Relaxed point defects in LaCuOTe (P4/nmm)

Each is one defect in a periodic cell, named by the atoms that it adds and removes. Nearby atoms may have rearranged, and its site needn't be the most stable one. Unless it was free, the lattice is the bulk crystal's, which may come from another functional.

One O vacancy (Cu16La16O15Te16, charge +2), loosely relaxed in r2SCAN:
63
Lattice="-8.3561 -8.3561 0 8.3561 -8.3561 0 0 -8.3561 9.3783" pbc="T T T"
Cu 3.156 -11.56 0.013
Cu -5.209 -11.435 0.02
Cu 1.092 -13.619 0.068
Cu -7.282 -9.367 0.069
Cu -3.195 -9.375 0.09
Cu -3.194 -5.259 0.052
Te -1.078 -13.578 1.599
Te -1.002 -9.397 1.584
Te 3.133 -9.425 1.604
Te 7.266 -9.394 1.597
Te -1.017 -5.222 1.587
Te 3.132 -5.205 1.608
Te 3.133 -13.639 1.713
Te -5.24 -9.35 1.719
La 0.865 -15.672 3.381
La -2.933 -7.313 3.369
La -3.166 -15.668 3.484
La -7.305 -11.493 3.514
La -3.128 -11.484 3.506
La 1.052 -11.486 3.511
La 5.217 -11.487 3.514
La 1.083 -7.312 3.481
O -1.063 -15.67 4.647
O -1.028 -7.311 4.644
O 1.127 -17.676 4.694
O 1.127 -13.662 4.689
O 5.142 -13.661 4.686
O -3.127 -13.572 4.683
O -5.221 -11.507 4.718
O -1.043 -11.49 4.688
O 3.129 -11.472 4.723
O 7.309 -11.491 4.686
O 1.046 -9.402 4.687
O 5.226 -9.405 4.689
O -3.21 -9.319 4.688
O 3.131 -7.312 4.686
O 1.045 -5.222 4.689
La -1.051 -17.753 5.863
La -5.223 -13.612 5.889
La -1.051 -13.588 5.862
La 7.31 -13.584 5.86
La -1.041 -9.396 5.858
La 3.131 -9.366 5.893
La 3.132 -17.95 6.002
La 3.129 -13.389 6.001
Te 1.116 -15.669 7.649
Te 5.158 -15.669 7.648
Te 1.051 -19.887 7.787
Te -3.122 -19.811 7.787
Te -7.343 -15.668 7.768
Te -3.118 -15.681 7.777
Te -3.117 -11.522 7.78
Te 1.048 -11.454 7.786
Cu 1.083 -17.705 9.316
Cu 5.186 -17.702 9.321
Cu -0.966 -15.659 9.323
Cu 7.228 -15.654 9.33
Cu 1.075 -13.635 9.317
Cu 5.192 -13.635 9.324
Cu -1.032 -19.853 9.372
Cu -5.244 -15.676 9.366
Cu 3.14 -15.663 9.376
Cu -1.035 -11.481 9.377

One O vacancy (Cu16La16O15Te16, charge +1, atomic moments summing to 0.4 μB), relaxed in r2SCAN:
63
Lattice="-8.3561 -8.3561 0 8.3561 -8.3561 0 0 -8.3561 9.3783" pbc="T T T"
Cu 1.099 -13.604 0.045
Cu 3.15 -11.577 0.019
Cu -5.209 -11.428 0.009
Cu -7.278 -9.395 0.044
Cu -3.193 -5.252 0.047
Cu -3.184 -9.414 0.056
Te -1.054 -13.567 1.612
Te -1.018 -9.385 1.589
Te 3.128 -9.42 1.605
Te 7.294 -9.395 1.607
Te -1.028 -5.232 1.597
Te 3.131 -5.209 1.607
Te 3.132 -13.631 1.708
Te -5.23 -9.368 1.699
La 0.925 -15.669 3.434
La -3.017 -7.313 3.438
La -3.154 -15.667 3.492
La -7.31 -11.491 3.507
La -3.132 -11.49 3.508
La 1.044 -11.486 3.505
La 5.223 -11.487 3.505
La 1.063 -7.31 3.494
O 1.087 -17.72 4.692
O -1.059 -15.668 4.666
O -7.311 -13.579 4.69
O -3.133 -13.579 4.688
O 1.084 -13.615 4.689
O 5.186 -13.616 4.68
O -5.225 -11.505 4.701
O -1.047 -11.489 4.685
O 3.13 -11.474 4.697
O 7.309 -11.49 4.683
O -3.17 -9.364 4.684
O 1.044 -9.4 4.689
O 5.223 -9.401 4.687
O -1.036 -7.312 4.672
O 3.13 -7.312 4.687
La 3.129 -17.877 5.936
La -1.049 -17.759 5.863
La -5.225 -13.599 5.885
La -1.05 -13.579 5.865
La 7.309 -13.578 5.864
La 3.127 -13.459 5.929
La -1.047 -9.402 5.866
La 3.129 -9.384 5.883
Te 1.103 -15.661 7.651
Te 5.177 -15.663 7.679
Te 1.057 -19.865 7.774
Te -3.125 -19.836 7.765
Te -7.338 -15.672 7.77
Te -3.121 -15.683 7.78
Te -3.128 -11.504 7.779
Te 1.051 -11.476 7.769
Cu 1.072 -17.694 9.323
Cu -0.945 -15.659 9.314
Cu 1.061 -13.631 9.335
Cu -1.027 -19.844 9.37
Cu 5.207 -17.698 9.363
Cu -5.239 -15.677 9.371
Cu 3.131 -15.666 9.373
Cu 7.229 -15.646 9.354
Cu 5.211 -13.619 9.358
Cu -1.038 -11.486 9.376

One Te vacancy (Cu16La16O16Te15, charge +2), relaxed in r2SCAN:
63
Lattice="-8.3561 -8.3561 0 8.3561 -8.3561 0 0 -8.3561 9.3783" pbc="T T T"
Cu 1.047 -13.408 0.015
Cu 1.052 -10.113 0.37
Cu -1.777 -7.323 0.354
Cu 3.898 -7.32 0.364
Cu 1.048 -4.491 0.379
Te -1.03 -13.592 1.648
Te -5.245 -9.389 1.648
Te -1.072 -9.43 1.564
Te 3.176 -9.44 1.563
Te 7.338 -9.378 1.638
Te -1.078 -5.197 1.558
Te 3.171 -5.198 1.565
Te 3.111 -13.611 1.653
La -3.117 -15.664 3.522
La 1.045 -15.663 3.526
La -7.312 -11.47 3.517
La -3.131 -11.487 3.453
La 1.044 -11.501 3.517
La 5.226 -11.487 3.451
La -3.146 -7.308 3.521
La 1.048 -7.308 3.453
O 1.046 -9.393 4.649
O -1.042 -7.308 4.646
O 3.125 -7.308 4.648
O 1.045 -5.222 4.649
O -1.028 -15.666 4.747
O 3.111 -15.665 4.748
O -3.141 -13.571 4.658
O 1.044 -13.592 4.748
O 5.229 -13.569 4.655
O -5.223 -11.493 4.656
O -1.05 -11.478 4.657
O 3.135 -11.477 4.653
O 7.306 -11.492 4.656
O -3.127 -9.403 4.657
O 5.218 -9.402 4.656
O 1.045 -17.734 4.751
La -1.097 -17.805 5.825
La 3.182 -17.801 5.828
La -5.241 -13.59 5.841
La 7.323 -13.59 5.839
La -1.097 -13.526 5.821
La 3.181 -13.526 5.822
La -1.033 -9.382 5.84
La 3.118 -9.381 5.841
Te 1.049 -19.797 7.619
Te -3.099 -15.677 7.61
Te 5.181 -15.667 7.593
Te 1.048 -11.537 7.613
Te -3.132 -19.852 7.736
Te -3.136 -11.501 7.745
Te -7.321 -15.657 7.855
Cu -3 -21.951 9.32
Cu -1.024 -19.974 9.308
Cu 3.12 -19.995 9.322
Cu -5.233 -19.728 9.315
Cu -3.261 -17.77 9.337
Cu 5.363 -17.753 9.312
Cu -3.273 -13.613 9.337
Cu -1.024 -11.363 9.31
Cu -5.076 -15.688 9.363
Cu 7.134 -15.663 9.367
Cu 1.057 -9.562 9.358

One Te vacancy (Cu16La16O16Te15, charge -2), relaxed in r2SCAN:
63
Lattice="-8.3561 -8.3561 0 8.3561 -8.3561 0 0 -8.3561 9.3783" pbc="T T T"
Cu 1.094 -13.453 0.028
Cu 1.055 -1.162 0.041
Cu -1.032 -15.685 0.104
Cu -3.085 -13.615 0.062
Cu -1.075 -11.512 0.067
Cu 3.152 -11.543 0.08
Cu -5.214 -11.441 0.064
Cu -3.15 -9.367 0.053
Cu 5.238 -9.361 0.059
Cu -5.232 -7.342 0.105
Cu -3.172 -5.241 0.063
Cu -1.099 -3.096 0.091
Te 3.122 -9.37 1.601
Te -1.032 -9.342 1.587
Te -1.037 -5.279 1.592
Te 3.137 -5.253 1.599
Te -1.004 -13.584 1.689
Te 3.121 -13.598 1.713
Te -5.239 -9.405 1.712
Te 7.33 -9.404 1.707
La -3.18 -15.669 3.522
La -3.131 -11.495 3.542
La 5.219 -11.488 3.543
La -3.083 -7.316 3.533
La 1.049 -7.314 3.488
La 1.038 -15.671 3.569
La -7.314 -11.475 3.559
La 1.043 -11.507 3.556
O -1.046 -19.84 4.731
O -3.157 -17.756 4.737
O -1.06 -15.671 4.742
O 3.129 -15.67 4.748
O -7.314 -13.568 4.717
O -3.155 -13.582 4.735
O 5.247 -13.587 4.737
O -5.23 -11.476 4.737
O -1.043 -11.499 4.731
O 3.123 -11.507 4.741
O -3.109 -9.398 4.738
O 1.043 -9.415 4.718
O -1.014 -7.312 4.712
O 3.101 -7.312 4.71
O 1.041 -17.722 4.772
O 1.042 -13.616 4.769
La -1.072 -17.724 5.948
La -5.241 -13.564 5.89
La -1.069 -13.617 5.942
La 7.322 -13.567 5.899
La -1.034 -9.414 5.896
La 3.115 -9.415 5.889
La 3.145 -17.715 5.952
La 3.144 -13.626 5.952
Te -3.297 -15.663 7.749
Te 5.395 -15.667 7.746
Te -3.14 -19.845 7.8
Te -3.142 -11.485 7.798
Te 1.043 -19.598 7.894
Te -7.309 -15.667 7.855
Te 1.031 -11.731 7.894
Cu 1.065 -16.818 8.26
Cu 1.067 -14.489 8.261
Cu -0.958 -15.654 8.889
Cu 3.087 -15.656 8.926

One Te vacancy (Cu16La16O16Te15, charge +1, atomic moments summing to 0.3 μB), loosely relaxed in r2SCAN:
63
Lattice="-8.3561 -8.3561 0 8.3561 -8.3561 0 0 -8.3561 9.3783" pbc="T T T"
Cu 1.059 -13.437 0.007
Cu 7.158 -7.293 0.013
Cu 1.06 -1.201 0.004
Cu 1.042 -9.824 0.19
Cu -1.492 -7.303 0.208
Cu 1.047 -4.796 0.216
Cu 3.682 -7.313 0.291
Te -1.072 -9.415 1.556
Te 3.161 -9.435 1.559
Te 7.33 -9.385 1.646
Te -1.068 -5.203 1.571
Te 3.163 -5.19 1.575
Te -1.017 -13.588 1.661
Te 3.109 -13.599 1.661
Te -5.231 -9.389 1.655
La 1.048 -7.322 3.444
La -3.125 -15.672 3.52
La 1.046 -15.67 3.529
La -7.31 -11.482 3.509
La -3.133 -11.489 3.486
La 1.047 -11.495 3.504
La 5.225 -11.485 3.487
La -3.139 -7.316 3.505
O 1.045 -17.747 4.729
O -1.036 -15.67 4.733
O 3.119 -15.67 4.726
O -3.141 -13.581 4.674
O 1.045 -13.589 4.728
O 5.227 -13.578 4.659
O -5.227 -11.494 4.668
O -1.048 -11.484 4.666
O 3.13 -11.486 4.666
O 7.31 -11.495 4.667
O -3.13 -9.404 4.668
O 1.045 -9.398 4.66
O 5.217 -9.399 4.681
O -1.042 -7.314 4.654
O 3.121 -7.316 4.656
O 1.043 -5.233 4.652
La -1.07 -17.783 5.848
La 3.154 -17.781 5.844
La -5.239 -13.588 5.843
La -1.07 -13.554 5.843
La 3.154 -13.557 5.838
La 7.317 -13.586 5.839
La -1.039 -9.397 5.846
La 3.121 -9.396 5.848
Te 1.049 -19.824 7.64
Te 5.19 -15.653 7.622
Te -3.127 -15.649 7.641
Te 1.051 -11.526 7.654
Te -3.121 -19.849 7.762
Te -3.138 -11.491 7.762
Te -7.336 -15.673 7.85
Cu -0.984 -19.939 9.339
Cu 3.081 -19.948 9.335
Cu -5.247 -19.757 9.336
Cu -3.252 -17.706 9.307
Cu 5.343 -17.708 9.313
Cu -1.009 -11.401 9.329
Cu -3.019 -21.972 9.364
Cu -5.132 -15.685 9.375
Cu -3.246 -13.612 9.371

One Te vacancy (Cu16La16O16Te15, charge -1, atomic moments summing to 0.5 μB), loosely relaxed in r2SCAN:
63
Lattice="-8.3561 -8.3561 0 8.3561 -8.3561 0 0 -8.3561 9.3783" pbc="T T T"
Cu 1.067 -13.418 0.018
Cu 1.083 -1.191 0.016
Cu -3.082 -13.605 0.06
Cu -1.078 -11.517 0.054
Cu 3.163 -11.542 0.055
Cu -5.199 -11.438 0.053
Cu -3.16 -9.399 0.062
Cu 5.253 -9.386 0.056
Cu -5.187 -7.321 0.053
Cu 7.235 -7.314 0.063
Cu -3.164 -5.233 0.066
Cu -1.083 -3.103 0.082
Te -1.021 -9.351 1.579
Te 3.125 -9.364 1.586
Te -1.021 -5.276 1.578
Te 3.135 -5.249 1.594
Te -1.015 -13.583 1.678
Te 3.121 -13.595 1.688
Te -5.229 -9.392 1.692
Te 7.338 -9.395 1.676
La -3.168 -15.67 3.513
La 1.047 -15.672 3.549
La -7.307 -11.495 3.53
La -3.13 -11.491 3.513
La 1.049 -11.49 3.527
La 5.227 -11.49 3.512
La -3.092 -7.314 3.522
La 1.05 -7.312 3.501
O -1.041 -19.838 4.71
O 1.046 -17.739 4.749
O -5.242 -15.67 4.715
O -1.045 -15.668 4.729
O 3.125 -15.67 4.744
O -7.31 -13.57 4.722
O -3.152 -13.58 4.715
O 1.044 -13.602 4.745
O 5.24 -13.578 4.714
O -5.224 -11.482 4.716
O -1.042 -11.501 4.708
O 3.132 -11.502 4.711
O -3.114 -9.406 4.717
O 1.046 -9.414 4.718
O 5.203 -9.404 4.716
O -1.028 -7.314 4.721
La -1.068 -17.734 5.911
La 3.147 -17.733 5.92
La -5.233 -13.568 5.896
La -1.066 -13.601 5.913
La 3.141 -13.605 5.917
La 7.315 -13.567 5.89
La -1.037 -9.419 5.892
La 3.121 -9.419 5.893
Te 5.266 -15.668 7.743
Te -3.133 -19.851 7.787
Te -3.199 -15.672 7.751
Te -3.128 -11.491 7.789
Te 1.049 -19.606 7.854
Te -7.329 -15.661 7.865
Te 1.041 -11.722 7.861
Cu 1.042 -16.859 8.454
Cu 1.036 -14.446 8.471
Cu -0.994 -15.668 9.143
Cu 3.065 -15.647 9.167

One Te vacancy (Cu16La16O16Te15, charge -3, atomic moments summing to 0.5 μB), loosely relaxed in r2SCAN:
63
Lattice="-8.3561 -8.3561 0 8.3561 -8.3561 0 0 -8.3561 9.3783" pbc="T T T"
Cu -3.093 -13.632 0.049
Cu -5.242 -11.461 0.046
Cu -1.046 -15.695 0.116
Cu 1.029 -13.512 0.064
Cu 3.099 -11.563 0.051
Cu -1.081 -11.526 0.067
Cu -7.272 -9.448 0.072
Cu -3.131 -9.443 0.086
Cu 5.27 -9.437 0.075
Cu -5.253 -7.352 0.101
Cu -3.126 -5.258 0.077
Cu -1.097 -3.151 0.052
Te -1.01 -9.374 1.579
Te 3.129 -9.403 1.571
Te -1.021 -5.272 1.637
Te 3.156 -5.235 1.64
Te -1.036 -13.602 1.718
Te 3.125 -13.618 1.707
Te -5.216 -9.431 1.727
Te 7.341 -9.443 1.709
La -3.166 -15.711 3.529
La -3.095 -7.357 3.539
La 1.054 -7.364 3.468
La 1.047 -15.714 3.599
La -7.305 -11.531 3.554
La -3.12 -11.53 3.593
La 1.048 -11.528 3.577
La 5.212 -11.526 3.583
O -1.044 -19.886 4.74
O -3.147 -17.79 4.748
O 1.044 -17.818 4.688
O -1.079 -15.716 4.692
O 3.157 -15.714 4.714
O 1.052 -9.431 4.717
O -1.014 -7.353 4.701
O 3.108 -7.353 4.704
O 1.048 -5.28 4.694
O -3.141 -13.628 4.763
O 1.046 -13.636 4.773
O 5.237 -13.633 4.751
O -5.228 -11.53 4.759
O -1.034 -11.532 4.757
O 3.121 -11.535 4.76
O -3.116 -9.429 4.754
La -5.244 -13.618 5.905
La 7.327 -13.613 5.9
La -1.038 -9.439 5.898
La 3.128 -9.441 5.898
La -1.023 -17.739 5.977
La 3.099 -17.743 5.98
La -1.034 -13.702 5.989
La 3.109 -13.704 6
Cu 1.039 -15.867 7.548
Te -3.156 -19.89 7.79
Te 1.021 -19.812 7.811
Te -7.313 -15.685 7.831
Te -3.275 -15.719 7.794
Te 5.365 -15.726 7.778
Te -3.151 -11.536 7.786
Te 1.021 -11.514 7.812
Cu -0.894 -15.387 8.846
Cu 1.087 -13.909 8.842
Cu 2.998 -15.413 8.854

One La vacancy (Cu16La15O16Te16, charge -3), relaxed in r2SCAN:
63
Lattice="-8.3561 -8.3561 0 8.3561 -8.3561 0 0 -8.3561 9.3783" pbc="T T T"
Cu -0.961 -15.667 0.004
Cu 1.053 -13.647 0.019
Cu -1.12 -11.579 0.038
Cu 3.211 -11.6 0.021
Cu -5.149 -11.384 0.035
Cu -7.307 -9.345 0.025
Cu -5.291 -7.323 0.021
Cu -1.12 -3.028 0.044
Cu -3.043 -13.486 0.053
Cu -3.235 -9.472 0.071
Cu 5.316 -9.486 0.065
Cu -3.233 -5.156 0.064
Te -1.04 -9.385 1.573
Te 3.122 -9.402 1.564
Te -1.039 -5.226 1.57
Te 3.126 -5.226 1.567
Te -0.997 -13.621 1.68
Te 3.084 -13.626 1.691
Te -5.274 -9.359 1.702
Te 7.36 -9.348 1.692
La -3.1 -15.665 3.494
La -7.309 -11.454 3.495
La -3.131 -11.488 3.462
La 1.047 -11.521 3.499
La 5.223 -11.488 3.461
La -3.165 -7.307 3.495
La 1.046 -7.308 3.5
O -3.167 -13.551 4.645
O 5.258 -13.549 4.649
O -5.197 -11.523 4.644
O -1.072 -11.45 4.642
O 3.16 -11.451 4.647
O 7.284 -11.524 4.639
O -3.095 -9.425 4.646
O 5.186 -9.424 4.643
O 1.046 -9.387 4.667
O -1.037 -7.309 4.666
O 3.121 -7.308 4.662
O 1.046 -5.229 4.667
O 1.044 -18.003 4.846
O -1.294 -15.666 4.841
O 3.378 -15.664 4.838
O 1.044 -13.331 4.842
La -1.005 -17.713 5.788
La 3.094 -17.71 5.786
La -5.21 -13.562 5.834
La -1.001 -13.619 5.786
La 3.089 -13.619 5.79
La 7.294 -13.561 5.833
La -1.06 -9.413 5.836
La 3.145 -9.412 5.836
Te -3.132 -19.83 7.701
Te -7.304 -15.675 7.698
Te 1.039 -15.67 7.686
Te -3.123 -11.496 7.702
Te 1.042 -19.896 7.805
Te -3.194 -15.667 7.804
Te 5.273 -15.665 7.817
Te 1.041 -11.449 7.808
Cu 1.032 -17.741 9.319
Cu -1.045 -15.662 9.299
Cu 3.108 -15.671 9.307
Cu 1.04 -13.605 9.328

One Cu vacancy (Cu15La16O16Te16, charge -1), relaxed in r2SCAN:
63
Lattice="-8.3561 -8.3561 0 8.3561 -8.3561 0 0 -8.3561 9.3783" pbc="T T T"
Cu 1.046 -13.551 0.027
Cu -5.201 -11.452 0.008
Cu -1.046 -11.482 -0.001
Cu 1.05 -9.395 0.011
Cu 5.213 -9.387 0.011
Cu -3.107 -5.214 0.004
Cu 1.022 -1.045 0.001
Te -1.055 -13.568 1.633
Te 3.147 -13.589 1.61
Te -5.222 -9.375 1.601
Te -1.042 -9.399 1.628
Te 3.132 -9.401 1.625
Te 7.299 -9.398 1.634
Te -1.028 -5.21 1.636
Te 3.137 -5.222 1.619
La -3.137 -15.661 3.508
La 1.063 -15.662 3.478
La -7.296 -11.477 3.503
La -3.143 -11.477 3.506
La 1.062 -11.495 3.51
La 5.213 -11.496 3.508
La -3.142 -7.307 3.478
La 1.053 -7.306 3.508
O 1.049 -17.747 4.681
O -1.041 -15.664 4.656
O 3.134 -15.666 4.678
O -7.302 -13.577 4.688
O -3.137 -13.576 4.69
O 1.048 -13.582 4.683
O 5.224 -13.584 4.688
O -5.225 -11.49 4.71
O -1.046 -11.486 4.685
O 3.133 -11.481 4.712
O 7.311 -11.486 4.685
O -3.131 -9.39 4.688
O 1.055 -9.394 4.689
O 5.219 -9.394 4.688
O -1.049 -7.31 4.66
O 3.132 -7.308 4.688
La -1.056 -17.739 5.865
La 3.132 -17.749 5.864
La -5.224 -13.588 5.892
La -1.055 -13.591 5.864
La 3.13 -13.583 5.861
La 7.32 -13.592 5.866
La -1.033 -9.385 5.867
La 3.132 -9.385 5.894
Te -3.127 -19.864 7.735
Te 1.036 -19.833 7.743
Te 5.23 -15.671 7.748
Te -3.13 -11.476 7.745
Te -7.282 -15.655 7.77
Te -3.155 -15.665 7.763
Te 1.042 -15.669 7.755
Te 1.045 -11.497 7.75
Cu -1.001 -24.017 9.367
Cu 3.12 -19.879 9.365
Cu -3.132 -17.784 9.355
Cu -1.082 -15.653 9.375
Cu 3.144 -15.666 9.373
Cu 1.046 -13.591 9.374
Cu 5.228 -13.593 9.373
Cu -1.052 -11.484 9.374

One interstitial O atom (Cu16La16O17Te16, charge -2), relaxed in r2SCAN:
65
Lattice="-8.3561 -8.3561 0 8.3561 -8.3561 0 0 -8.3561 9.3783" pbc="T T T"
Cu -1.052 -15.637 0.023
Cu 0.975 -13.612 0.036
Cu -3.004 -9.399 0.005
Cu 1.078 -9.355 0.015
Cu 5.203 -9.367 0.045
Cu -1.079 -7.294 0.015
Cu 1.092 -5.26 0.027
Cu -1.052 -3.11 0.049
Cu 0.937 -1.003 0.03
Cu -1.031 -11.481 0.057
Cu 5.185 -5.278 0.057
Cu -5.253 -7.336 0.246
Te 3.159 -12.99 1.297
Te -5.211 -10.009 1.274
Te -1.064 -13.575 1.669
Te -1.008 -9.389 1.664
Te 7.285 -9.384 1.673
Te 3.131 -9.257 1.704
Te 3.13 -5.367 1.723
Te -1.007 -5.215 1.661
O -5.237 -7.329 2.277
La 1.233 -15.666 3.421
La -3.337 -7.309 3.398
La -7.273 -11.493 3.519
La -3.17 -11.492 3.507
La 1.082 -11.488 3.521
La 5.187 -11.488 3.512
La -3.143 -15.669 3.553
La 1.057 -7.315 3.552
O -1.056 -11.49 4.647
O 7.303 -11.491 4.648
O -3.154 -17.759 4.728
O 1.088 -17.77 4.656
O -1.09 -15.67 4.72
O -7.292 -13.578 4.723
O -3.155 -13.579 4.723
O 1.087 -13.566 4.659
O 5.173 -13.571 4.654
O -5.224 -11.513 4.742
O 3.132 -11.468 4.744
O -3.184 -9.41 4.651
O 1.064 -9.406 4.726
O -1.012 -7.314 4.703
O -5.227 -15.672 4.781
O 3.128 -15.666 4.953
La -1.023 -17.746 5.82
La -1.024 -13.592 5.819
La 7.273 -13.598 5.808
La -1.084 -9.386 5.809
La 3.128 -17.767 5.931
La -5.227 -13.572 5.935
La 3.128 -13.568 5.934
La 3.128 -9.413 5.939
Te -3.047 -19.913 7.722
Te 0.975 -19.809 7.723
Te 0.985 -15.663 7.749
Te 0.97 -11.528 7.726
Te -3.057 -11.436 7.711
Te -7.29 -15.664 7.803
Te -3.186 -15.67 7.812
Te 5.254 -15.672 7.758
Cu 3.143 -19.314 9.096
Cu 3.145 -12.043 9.089
Cu 3.109 -15.657 9.283
Cu -3.008 -13.578 9.377

One interstitial Te atom (Cu16La16O16Te17, charge -2), loosely relaxed in r2SCAN:
65
Lattice="-8.3561 -8.3561 0 8.3561 -8.3561 0 0 -8.3561 9.3783" pbc="T T T"
Cu -3.065 -5.115 0.044
Cu -1.122 -15.641 0.099
Cu 0.958 -13.473 0.058
Cu -0.965 -11.437 0.091
Cu -0.969 -7.271 0.102
Cu -1.117 -3.085 0.094
Cu 0.977 -9.419 0.17
Cu 5.256 -9.433 0.158
Te -5.226 -8.334 1.348
Te -5.228 -11.052 1.35
Te 3.125 -13.287 1.604
Te -1.132 -13.549 1.676
Te 3.131 -9.306 1.742
Te -0.984 -5.196 1.684
Te -1.073 -9.386 1.809
Te 7.325 -9.39 1.803
Te 3.111 -5.652 1.998
La 1.059 -15.611 3.592
La -3.139 -11.561 3.643
La 1.067 -11.442 3.589
La 5.19 -11.447 3.569
La -3.149 -7.26 3.583
La -3.141 -15.694 3.657
La -7.3 -11.566 3.666
La 1.043 -7.337 3.677
O -1.065 -19.834 4.703
O 1.099 -17.745 4.701
O -1.02 -15.652 4.739
O 1.039 -13.537 4.726
O 5.218 -13.54 4.732
O -1.05 -11.492 4.737
O -3.181 -9.392 4.707
O -3.131 -17.759 4.784
O 3.132 -15.654 4.772
O -3.104 -13.602 4.848
O -5.222 -11.506 4.849
O 3.129 -11.444 4.782
O 1.038 -9.403 4.795
O -1.093 -7.294 4.762
O -5.231 -15.726 4.929
O -7.34 -13.605 4.865
La -1 -17.748 5.861
La 3.129 -17.73 5.929
La -1.015 -13.572 5.948
La 3.127 -13.563 5.936
La 7.259 -13.564 5.94
La -1.107 -9.394 5.886
La -5.223 -13.589 5.963
La 3.127 -9.412 6.015
Te -2.944 -19.72 7.638
Te -3.015 -15.55 7.747
Te 0.859 -11.383 7.653
Te 1.03 -19.797 7.773
Te 1.034 -15.776 7.804
Te 5.236 -15.775 7.803
Te -7.433 -15.556 7.752
Te -3.13 -11.438 7.778
Cu 3.138 -12.212 8.526
Cu 3.143 -14.54 8.828
Cu -5.223 -14.912 8.913
Cu -2.387 -17.672 9.018
Cu -2.955 -21.855 9.097
Cu 0.891 -13.537 9.149
Cu 0.37 -9.323 9.064
Cu 3.115 -19.473 9.317

One interstitial Te atom (Cu16La16O16Te17, charge -1, atomic moments summing to 0.6 μB), loosely relaxed in r2SCAN:
65
Lattice="-8.3561 -8.3561 0 8.3561 -8.3561 0 0 -8.3561 9.3783" pbc="T T T"
Cu 0.971 -13.47 0.038
Cu -3.06 -5.117 0.038
Cu -1.117 -15.63 0.113
Cu -0.956 -11.45 0.104
Cu 0.965 -9.433 0.149
Cu -0.96 -7.287 0.127
Cu -1.135 -3.093 0.101
Cu 5.258 -9.433 0.156
Te -5.24 -10.884 1.363
Te -5.227 -8.178 1.359
Te 3.133 -13.257 1.588
Te -1.073 -13.55 1.701
Te 3.12 -9.292 1.707
Te -1.023 -5.194 1.703
Te -1.079 -9.387 1.805
Te 7.331 -9.381 1.795
Te 3.12 -5.577 1.855
La -3.149 -15.686 3.616
La 1.054 -15.62 3.615
La -3.135 -11.532 3.635
La 1.069 -11.438 3.566
La 5.196 -11.438 3.556
La -3.137 -7.264 3.605
La 1.052 -7.331 3.634
La -7.306 -11.535 3.655
O -1.072 -19.823 4.711
O 1.086 -17.744 4.725
O -1.048 -15.661 4.728
O 1.049 -13.532 4.718
O 5.219 -13.534 4.728
O -1.038 -11.479 4.733
O -3.169 -9.389 4.725
O -3.144 -17.75 4.782
O 3.134 -15.65 4.793
O -7.319 -13.599 4.806
O -3.126 -13.596 4.796
O -5.221 -11.496 4.836
O 3.13 -11.438 4.769
O 1.053 -9.397 4.786
O -1.063 -7.299 4.753
O -5.229 -15.701 4.859
La -1.027 -17.752 5.876
La 3.132 -17.735 5.95
La -5.222 -13.576 5.95
La -1.028 -13.567 5.918
La 7.281 -13.564 5.922
La 3.133 -13.549 5.901
La -1.081 -9.398 5.888
La 3.13 -9.402 5.997
Te -2.974 -19.824 7.704
Te -7.426 -15.568 7.743
Te -3.01 -15.566 7.746
Te 0.89 -11.466 7.708
Te 1.02 -19.797 7.757
Te 5.268 -15.752 7.784
Te 0.999 -15.745 7.784
Te -3.125 -11.438 7.767
Cu 3.139 -12.302 8.658
Cu 3.138 -14.733 8.795
Cu -5.217 -14.856 8.855
Cu -2.429 -17.706 9.026
Cu 0.336 -9.346 9.027
Cu -3.027 -21.955 9.323
Cu 3.118 -19.486 9.308
Cu 0.949 -13.595 9.352

One interstitial La atom (Cu16La17O16Te16, charge +3), loosely relaxed in r2SCAN:
65
Lattice="-8.3561 -8.3561 0 8.3561 -8.3561 0 0 -8.3561 9.3783" pbc="T T T"
Cu -0.886 -15.71 0.001
Cu -0.899 -11.457 0.023
Cu 1.003 -9.574 0.043
Cu -7.328 -9.227 0.042
Cu -1.237 -7.339 0.039
Cu -1.204 -3.112 0.035
Cu 5.255 -9.579 0.054
Cu -3.124 -9.225 0.052
Te 3.126 -13.584 1.309
Te -1.053 -9.405 1.603
Te 7.314 -9.405 1.602
Te -1.086 -13.59 1.737
Te -5.228 -9.432 1.733
Te 3.129 -9.394 1.727
Te -1.031 -5.229 1.736
Te 3.124 -5.23 2.213
La 1.02 -15.692 3.351
La 1.022 -11.481 3.353
La 5.235 -11.483 3.355
La -3.122 -7.332 3.356
La -3.131 -15.689 3.52
La -7.325 -11.489 3.522
La -3.128 -11.484 3.524
La 1.033 -7.327 3.52
O 3.123 -15.681 4.503
O 1.03 -13.587 4.5
O 5.224 -13.586 4.516
O 3.125 -11.491 4.504
O 1.036 -17.738 4.615
O -1.029 -15.681 4.615
O -1.027 -11.492 4.613
O 7.28 -11.495 4.615
O -3.134 -9.38 4.616
O 1.038 -9.434 4.613
O 5.221 -9.437 4.614
O -1.076 -7.323 4.614
O -3.104 -13.587 4.733
O -5.231 -11.461 4.731
O 3.125 -7.357 4.729
O 1.005 -5.231 4.727
La 3.118 -13.585 5.468
La 3.126 -17.744 5.735
La -1.034 -13.586 5.736
La 7.289 -13.587 5.735
La 3.125 -9.431 5.736
La -1.052 -17.767 5.767
La -1.05 -9.408 5.767
La -5.231 -13.586 5.851
Te -7.323 -15.681 7.647
Te -3.122 -15.695 7.641
Te -3.11 -11.476 7.644
Te -3.105 -19.818 7.733
Te 1.02 -19.84 7.651
Te 0.999 -15.717 7.741
Te 5.254 -15.716 7.732
Te 1.007 -11.461 7.743
Cu -2.062 -21.94 8.817
Cu -5.22 -18.794 8.825
Cu 3.133 -16.757 8.82
Cu -0.012 -13.59 8.842
La 3.136 -13.596 8.786
Cu 0.751 -21.934 9.244
Cu 3.137 -19.605 9.208
Cu -5.217 -15.923 9.241
Cu -2.893 -13.583 9.237
